Relaxed structures from a DFT study of SiH3I adsorbed on Si-terminated TiSi(210) (axes b < c < a)

They can include metastable forms and reference structures, such as a clean host or a free molecule. Learned potentials proposed many of the starting structures, and made any amorphous part.

A slab (H3ISi33Ti32), relaxed in rev-vdW-DF2 with the first 36 atoms held:
69
Lattice="10.9641 0 0 -4.5495 8.8918 0 0 0 25" pbc="T T F"
Si -0.157 1.901 6
Si 4.657 3.206 6
Si -2.432 6.347 6
Si 2.382 7.652 6
Ti 2.087 3.151 6.142
Ti 6.984 4.295 6.142
Ti -0.188 7.597 6.142
Ti 4.709 8.741 6.142
Ti 1.447 0.019 6.636
Ti 6.344 1.162 6.636
Ti -0.828 4.465 6.636
Ti 4.069 5.608 6.636
Si 3.774 1.107 6.778
Si 8.588 2.413 6.778
Si 1.499 5.553 6.778
Si 6.313 6.859 6.778
Si 8.401 0.67 8.426
Si 2.251 1.975 8.426
Si 6.126 5.116 8.426
Si -0.024 6.421 8.426
Ti -0.319 1.92 8.568
Ti 4.578 3.064 8.568
Ti -2.594 6.366 8.568
Ti 2.303 7.51 8.568
Ti 7.73 3.234 9.062
Ti 1.663 4.377 9.062
Ti 5.455 7.68 9.062
Ti -0.612 8.823 9.062
Si 6.182 1.181 9.204
Si -0.907 4.322 9.204
Si 3.907 5.627 9.204
Si -3.182 8.768 9.204
Si -0.155 0.744 10.852
Si 3.72 3.885 10.852
Si -2.43 5.19 10.852
Si 1.445 8.331 10.852
Ti 8.235 0.682 11.03
Ti 2.174 1.822 11.031
Ti 5.958 5.155 11.016
Ti -0.104 6.265 11.035
Ti 5.319 1.993 11.487
Ti -0.747 3.134 11.519
Ti 3.047 6.453 11.515
Ti -3.027 7.591 11.501
Si 7.628 3.122 11.629
Si 1.517 4.347 11.621
Si -0.761 8.791 11.615
Si 5.349 7.575 11.684
Ti 1.308 8.395 13.349
Ti -0.211 0.652 13.355
Ti 3.579 3.943 13.354
Si 6.128 3.937 13.377
Ti -2.482 5.051 13.401
Si 1.359 2.718 13.518
Si -0.963 7.186 13.495
Si 3.896 8.398 13.549
Ti 2.95 0.812 13.771
Ti 0.663 5.268 13.766
Ti 7.852 1.98 13.864
Ti 5.567 6.34 13.951
Si -3.208 7.669 14.141
Si 5.214 1.875 14.158
Si -0.861 3.136 14.161
Si 2.918 6.323 14.185
H -2.446 5.444 15.199
H 7.441 2.453 15.692
Si 8.13 3.925 15.672
I 5.858 5.204 16.614
H 8.868 3.889 16.967

A slab (H3ISi33Ti32), relaxed in rev-vdW-DF2 with the first 36 atoms held:
69
Lattice="10.9641 0 0 -4.5495 8.8918 0 0 0 25" pbc="T T F"
Si -0.157 1.901 6
Si 4.657 3.206 6
Si -2.432 6.347 6
Si 2.382 7.652 6
Ti 2.087 3.151 6.142
Ti 6.984 4.295 6.142
Ti -0.188 7.597 6.142
Ti 4.709 8.741 6.142
Ti 1.447 0.019 6.636
Ti 6.344 1.162 6.636
Ti -0.828 4.465 6.636
Ti 4.069 5.608 6.636
Si 3.774 1.107 6.778
Si 8.588 2.413 6.778
Si 1.499 5.553 6.778
Si 6.313 6.859 6.778
Si 8.401 0.67 8.426
Si 2.251 1.975 8.426
Si 6.126 5.116 8.426
Si -0.024 6.421 8.426
Ti -0.319 1.92 8.568
Ti 4.578 3.064 8.568
Ti -2.594 6.366 8.568
Ti 2.303 7.51 8.568
Ti 7.73 3.234 9.062
Ti 1.663 4.377 9.062
Ti 5.455 7.68 9.062
Ti -0.612 8.823 9.062
Si 6.182 1.181 9.204
Si -0.907 4.322 9.204
Si 3.907 5.627 9.204
Si -3.182 8.768 9.204
Si -0.155 0.744 10.852
Si 3.72 3.885 10.852
Si -2.43 5.19 10.852
Si 1.445 8.331 10.852
Ti 8.227 0.698 11.027
Ti 2.19 1.813 11.006
Ti 5.947 5.138 11.033
Ti -0.103 6.266 11.035
Ti 5.313 1.992 11.504
Ti -0.756 3.152 11.483
Ti 3.057 6.462 11.488
Ti -3.017 7.581 11.508
Si 7.611 3.132 11.615
Si 1.523 4.373 11.646
Si 5.349 7.586 11.61
Si -0.754 8.782 11.634
Ti -0.206 0.606 13.348
Si 1.257 2.652 13.325
Ti -2.479 5.046 13.347
Ti 1.316 8.397 13.354
Ti 3.537 3.944 13.517
Si 6.18 3.896 13.487
Si -0.941 7.139 13.523
Si 3.924 8.4 13.491
Ti 2.926 0.811 13.78
Ti 7.841 1.907 13.767
Ti 5.595 6.337 13.773
Ti 0.706 5.186 13.921
Si 2.898 6.412 14.103
Si 5.233 1.835 14.194
Si -0.939 3.122 14.161
Si -3.185 7.616 14.172
H 5.853 6.234 15.639
Si 4.604 5.294 15.95
I 2.001 3.856 16.179
H 5.272 4.192 16.716
H 3.914 6.178 16.939

A slab (H3ISi33Ti32), relaxed in rev-vdW-DF2 with the first 36 atoms held:
69
Lattice="10.9641 0 0 -4.5495 8.8918 0 0 0 25" pbc="T T F"
Si -0.157 1.901 6
Si 4.657 3.206 6
Si -2.432 6.347 6
Si 2.382 7.652 6
Ti 2.087 3.151 6.142
Ti 6.984 4.295 6.142
Ti -0.188 7.597 6.142
Ti 4.709 8.741 6.142
Ti 1.447 0.019 6.636
Ti 6.344 1.162 6.636
Ti -0.828 4.465 6.636
Ti 4.069 5.608 6.636
Si 3.774 1.107 6.778
Si 8.588 2.413 6.778
Si 1.499 5.553 6.778
Si 6.313 6.859 6.778
Si 8.401 0.67 8.426
Si 2.251 1.975 8.426
Si 6.126 5.116 8.426
Si -0.024 6.421 8.426
Ti -0.319 1.92 8.568
Ti 4.578 3.064 8.568
Ti -2.594 6.366 8.568
Ti 2.303 7.51 8.568
Ti 7.73 3.234 9.062
Ti 1.663 4.377 9.062
Ti 5.455 7.68 9.062
Ti -0.612 8.823 9.062
Si 6.182 1.181 9.204
Si -0.907 4.322 9.204
Si 3.907 5.627 9.204
Si -3.182 8.768 9.204
Si -0.155 0.744 10.852
Si 3.72 3.885 10.852
Si -2.43 5.19 10.852
Si 1.445 8.331 10.852
Ti 8.235 0.689 11.027
Ti 2.187 1.821 11.039
Ti 5.954 5.132 11.039
Ti -0.103 6.268 11.038
Ti 5.317 1.995 11.516
Ti -0.752 3.15 11.48
Ti 3.045 6.46 11.491
Ti -3.009 7.585 11.512
Si 7.623 3.128 11.625
Si 5.359 7.572 11.62
Si 1.522 4.37 11.66
Si -0.752 8.784 11.653
Ti 1.341 8.33 13.349
Ti -0.195 0.612 13.352
Si 1.294 2.693 13.397
Ti 3.606 3.885 13.39
Ti -2.462 5.054 13.353
Si 6.211 3.898 13.517
Si -0.94 7.145 13.537
Si 3.929 8.358 13.505
Ti 7.898 1.887 13.766
Ti 5.62 6.35 13.769
Ti 2.951 0.857 13.858
Ti 0.689 5.222 13.945
Si -0.928 3.127 14.142
Si 2.978 6.309 14.134
Si 5.326 1.776 14.19
Si -3.184 7.607 14.199
H 3.796 4.233 15.183
H 2.607 1.266 15.713
Si 3.298 2.735 15.655
I 1.158 4.248 16.693
H 4.043 2.693 16.947
